Relaxed structures: Fm-3m NaCl(110) on P21 Te2O5(001)

5 cells of NaCl(110) on 4 of Te2O5(001), with [001] along [100]; the film is strained by −3.3% and −4.6% in the plane and +3.6% along its normal. The learned potential PET-MAD placed the film on the substrate, for up to three pairs of terminations. DFT then relaxed up to 6 Å on each side of the interface, with the rest of the substrate held and the rest of the film rigid, and the same atoms of each slab alone.

The interface (50 Cl, 50 Na, 120 O and 48 Te atoms), relaxed in r2SCAN+rVV10:
268
Lattice="0 5.3706 0 -18.7231 0 0 0 0 57.6" pbc="T T F"
O -16.961 0.84 7.176
O -12.28 0.84 7.176
O -7.599 0.84 7.176
O -2.918 0.84 7.176
Te -18.451 1.297 8.061
Te -13.77 1.297 8.061
Te -9.09 1.297 8.061
Te -4.409 1.297 8.061
O -17.772 2.681 9.289
O -13.092 2.681 9.289
O -8.411 2.681 9.289
O -3.73 2.681 9.289
O -18.301 5.297 9.443
O -13.62 5.297 9.443
O -8.939 5.297 9.443
O -4.258 5.297 9.443
O -15.724 1.237 10.26
O -11.043 1.237 10.26
O -6.363 1.237 10.26
O -1.682 1.237 10.26
O -15.654 3.908 10.297
O -10.973 3.908 10.297
O -6.292 3.908 10.297
O -1.611 3.908 10.297
Te -16.894 2.623 10.973
Te -12.213 2.623 10.973
Te -7.532 2.623 10.973
Te -2.852 2.623 10.973
Te -14.571 5.284 11.121
Te -9.89 5.284 11.121
Te -5.209 5.284 11.121
Te -0.529 5.284 11.121
O -18.047 1.296 11.817
O -13.367 1.296 11.817
O -8.686 1.296 11.817
O -4.005 1.296 11.817
O -17.99 3.983 11.792
O -13.309 3.983 11.792
O -8.628 3.983 11.792
O -3.947 3.983 11.792
O -15.928 2.541 12.633
O -11.248 2.541 12.633
O -6.567 2.541 12.633
O -1.886 2.541 12.633
O -15.398 5.239 12.814
O -10.717 5.239 12.814
O -6.036 5.239 12.814
O -1.356 5.239 12.814
Te -16.373 1.25 13.994
Te -11.693 1.25 13.994
Te -7.012 1.25 13.994
Te -2.331 1.25 13.994
O -14.731 1.565 14.83
O -10.05 1.565 14.83
O -5.369 1.565 14.83
O -0.688 1.565 14.83
O -17.071 2.97 14.927
O -12.39 2.97 14.927
O -7.709 2.97 14.927
O -3.029 2.97 14.927
Te -18.714 3.286 15.763
Te -14.033 3.286 15.763
Te -9.352 3.286 15.763
Te -4.672 3.286 15.763
O -17.738 4.667 16.943
O -13.058 4.667 16.943
O -8.377 4.667 16.943
O -3.696 4.667 16.943
O -18.285 2.013 17.126
O -13.604 2.013 17.126
O -8.923 2.013 17.126
O -4.242 2.013 17.126
O -15.659 3.296 17.927
O -10.978 3.296 17.927
O -6.297 3.296 17.927
O -1.616 3.296 17.927
O -15.672 0.617 17.965
O -10.992 0.617 17.965
O -6.311 0.617 17.965
O -1.63 0.617 17.965
Te -16.887 4.66 18.596
Te -12.207 4.66 18.596
Te -7.526 4.66 18.596
Te -2.845 4.66 18.596
Te -14.547 1.944 18.788
Te -9.866 1.944 18.788
Te -5.186 1.944 18.788
Te -0.505 1.944 18.788
O -18.013 0.617 19.419
O -13.332 0.617 19.419
O -8.651 0.617 19.419
O -3.97 0.617 19.419
O -17.999 3.308 19.457
O -13.318 3.308 19.457
O -8.637 3.308 19.457
O -3.957 3.308 19.457
O -15.944 4.591 20.258
O -11.264 4.591 20.258
O -6.583 4.591 20.258
O -1.902 4.591 20.258
O -15.398 1.937 20.441
O -10.717 1.937 20.441
O -6.036 1.937 20.441
O -1.356 1.937 20.441
Te -16.373 3.318 21.621
Te -11.693 3.318 21.621
Te -7.012 3.318 21.621
Te -2.331 3.318 21.621
O -14.731 3.634 22.457
O -10.05 3.634 22.457
O -5.369 3.634 22.457
O -0.688 3.634 22.457
O -17.071 5.039 22.554
O -12.39 5.039 22.554
O -7.709 5.039 22.554
O -3.029 5.039 22.554
Te -18.714 5.354 23.39
Te -14.033 5.354 23.39
Te -9.352 5.354 23.39
Te -4.672 5.354 23.39
O -17.763 1.344 24.603
O -13.044 1.349 24.599
O -8.393 1.341 24.615
O -3.718 1.337 24.604
O -18.299 4.047 24.732
O -4.256 4.047 24.732
O -13.633 4.054 24.737
O -8.962 4.071 24.768
O -15.633 2.55 25.617
O -6.309 2.614 25.613
O -1.619 2.588 25.602
O -15.789 5.233 25.565
O -11.078 5.257 25.642
O -6.357 5.285 25.596
O -1.689 5.268 25.565
O -10.938 2.582 25.687
Te -16.931 1.288 26.275
Te -12.242 1.315 26.289
Te -7.555 1.304 26.29
Te -2.876 1.288 26.274
Te -14.589 3.958 26.39
Te -5.188 3.954 26.396
Te -0.524 3.95 26.387
Te -9.864 3.982 26.466
O -13.512 0.04 27.054
O -8.717 0.011 27.145
O -17.982 2.696 27.053
O -13.288 2.746 27.06
O -8.607 2.703 27.092
O -3.959 2.669 27.061
O -4.026 5.329 27.097
O -18.118 5.354 27.092
O -6.593 1.305 27.937
O -1.952 1.252 27.933
O -16.035 1.223 27.955
O -11.469 1.178 28.026
O -15.385 3.889 28.114
O -6.021 3.938 28.112
O -1.356 3.892 28.085
O -10.644 3.918 28.197
Te -11.925 5.031 29.205
Te -16.307 5.168 29.273
Te -2.064 5.241 29.308
Te -6.458 5.361 29.358
O -4.907 0.705 29.918
O -0.602 0.55 30.113
O -14.989 0.464 30.31
O -11.011 0.444 30.531
Cl -12.932 3.491 31.903
Cl -9.074 3.471 31.902
Cl -16.725 3.587 31.948
Cl -5.478 3.674 31.886
Na -9.338 0.801 32.008
Cl -1.777 3.607 31.983
Na -12.882 0.838 32.075
Na -16.395 0.952 32.235
Na -5.191 1.033 32.188
Na -1.37 0.98 32.244
Na -10.977 3.526 33.9
Na -7.315 3.571 33.939
Cl -7.231 0.885 33.989
Na -18.504 3.614 34.028
Na -14.705 3.572 33.999
Na -3.571 3.637 34.008
Cl -11.008 0.842 34.107
Cl -3.402 0.944 34.108
Cl -18.358 0.923 34.158
Cl -14.659 0.882 34.16
Na -12.805 0.875 36.142
Na -9.095 0.878 36.07
Na -5.385 0.898 36.086
Na -1.587 0.913 36.147
Cl -16.591 3.581 36.082
Cl -12.841 3.561 36.085
Cl -9.103 3.563 36.076
Cl -5.376 3.584 36.061
Cl -1.623 3.599 36.077
Na -16.54 0.895 36.163
Cl -18.454 0.892 38.133
Cl -14.71 0.892 38.133
Cl -10.965 0.892 38.133
Cl -7.221 0.892 38.133
Cl -3.476 0.892 38.133
Na -18.454 3.577 38.133
Na -14.71 3.577 38.133
Na -10.965 3.577 38.133
Na -7.221 3.577 38.133
Na -3.476 3.577 38.133
Na -16.582 0.892 40.167
Na -12.838 0.892 40.167
Na -9.093 0.892 40.167
Na -5.348 0.892 40.167
Na -1.604 0.892 40.167
Cl -16.582 3.577 40.167
Cl -12.838 3.577 40.167
Cl -9.093 3.577 40.167
Cl -5.348 3.577 40.167
Cl -1.604 3.577 40.167
Cl -18.454 0.892 42.2
Cl -14.71 0.892 42.2
Cl -10.965 0.892 42.2
Cl -7.221 0.892 42.2
Cl -3.476 0.892 42.2
Na -18.454 3.577 42.2
Na -14.71 3.577 42.2
Na -10.965 3.577 42.2
Na -7.221 3.577 42.2
Na -3.476 3.577 42.2
Na -16.582 0.892 44.234
Na -12.838 0.892 44.234
Na -9.093 0.892 44.234
Na -5.348 0.892 44.234
Na -1.604 0.892 44.234
Cl -16.582 3.577 44.234
Cl -12.838 3.577 44.234
Cl -9.093 3.577 44.234
Cl -5.348 3.577 44.234
Cl -1.604 3.577 44.234
Na -18.457 3.576 46.231
Na -14.713 3.576 46.231
Na -10.968 3.576 46.231
Na -7.224 3.576 46.231
Na -3.479 3.576 46.231
Cl -18.452 0.89 46.287
Cl -14.707 0.89 46.287
Cl -10.963 0.89 46.287
Cl -7.218 0.89 46.287
Cl -3.474 0.89 46.287
Cl -16.584 3.575 48.259
Cl -12.84 3.575 48.259
Cl -9.095 3.575 48.259
Cl -5.351 3.575 48.259
Cl -1.606 3.575 48.259
Na -16.577 0.89 48.367
Na -12.832 0.89 48.367
Na -9.088 0.89 48.367
Na -5.343 0.89 48.367
Na -1.598 0.89 48.367
Na -18.46 3.575 50.164
Na -14.715 3.575 50.164
Na -10.971 3.575 50.164
Na -7.226 3.575 50.164
Na -3.482 3.575 50.164
Cl -18.45 0.888 50.375
Cl -14.705 0.888 50.375
Cl -10.96 0.888 50.375
Cl -7.216 0.888 50.375
Cl -3.471 0.888 50.375

The strained slab of Fm-3m NaCl(110) alone (50 Cl and 50 Na atoms), relaxed in r2SCAN+rVV10:
100
Lattice="0 5.3706 0 -18.7231 0 0 0 0 32" pbc="T T F"
Cl -16.614 3.546 6.809
Cl -12.869 3.546 6.809
Cl -9.124 3.546 6.809
Cl -5.38 3.546 6.809
Cl -1.635 3.546 6.809
Na -16.62 0.863 7.018
Na -12.875 0.863 7.018
Na -9.13 0.863 7.018
Na -5.386 0.863 7.018
Na -1.641 0.863 7.018
Na -18.487 3.549 8.817
Na -14.742 3.549 8.817
Na -10.998 3.549 8.817
Na -7.253 3.549 8.817
Na -3.508 3.549 8.817
Cl -18.489 0.862 8.924
Cl -14.745 0.862 8.924
Cl -11 0.862 8.924
Cl -7.256 0.862 8.924
Cl -3.511 0.862 8.924
Na -16.617 0.865 10.95
Na -12.872 0.865 10.95
Na -9.127 0.865 10.95
Na -5.383 0.865 10.95
Na -1.638 0.865 10.95
Cl -16.615 3.549 10.898
Cl -12.871 3.549 10.898
Cl -9.126 3.549 10.898
Cl -5.381 3.549 10.898
Cl -1.637 3.549 10.898
Cl -18.488 0.865 12.949
Cl -14.743 0.865 12.949
Cl -10.998 0.865 12.949
Cl -7.254 0.865 12.949
Cl -3.509 0.865 12.949
Na -18.488 3.55 12.949
Na -14.743 3.55 12.949
Na -10.998 3.55 12.949
Na -7.254 3.55 12.949
Na -3.509 3.55 12.949
Na -16.615 0.865 14.982
Na -12.871 0.865 14.982
Na -9.126 0.865 14.982
Na -5.381 0.865 14.982
Na -1.637 0.865 14.982
Cl -16.615 3.55 14.982
Cl -12.871 3.55 14.982
Cl -9.126 3.55 14.982
Cl -5.381 3.55 14.982
Cl -1.637 3.55 14.982
Cl -18.488 0.865 17.016
Cl -14.743 0.865 17.016
Cl -10.998 0.865 17.016
Cl -7.254 0.865 17.016
Cl -3.509 0.865 17.016
Na -18.488 3.55 17.016
Na -14.743 3.55 17.016
Na -10.998 3.55 17.016
Na -7.254 3.55 17.016
Na -3.509 3.55 17.016
Na -16.615 0.865 19.05
Na -12.871 0.865 19.05
Na -9.126 0.865 19.05
Na -5.381 0.865 19.05
Na -1.637 0.865 19.05
Cl -16.615 3.55 19.05
Cl -12.871 3.55 19.05
Cl -9.126 3.55 19.05
Cl -5.381 3.55 19.05
Cl -1.637 3.55 19.05
Na -18.491 3.55 21.047
Na -14.746 3.55 21.047
Na -11.001 3.55 21.047
Na -7.257 3.55 21.047
Na -3.512 3.55 21.047
Cl -18.485 0.864 21.103
Cl -14.741 0.864 21.103
Cl -10.996 0.864 21.103
Cl -7.252 0.864 21.103
Cl -3.507 0.864 21.103
Cl -16.618 3.548 23.075
Cl -12.873 3.548 23.075
Cl -9.128 3.548 23.075
Cl -5.384 3.548 23.075
Cl -1.639 3.548 23.075
Na -16.61 0.863 23.183
Na -12.865 0.863 23.183
Na -9.121 0.863 23.183
Na -5.376 0.863 23.183
Na -1.631 0.863 23.183
Na -18.493 3.549 24.98
Na -14.749 3.549 24.98
Na -11.004 3.549 24.98
Na -7.259 3.549 24.98
Na -3.515 3.549 24.98
Cl -18.483 0.862 25.191
Cl -14.738 0.862 25.191
Cl -10.994 0.862 25.191
Cl -7.249 0.862 25.191
Cl -3.504 0.862 25.191
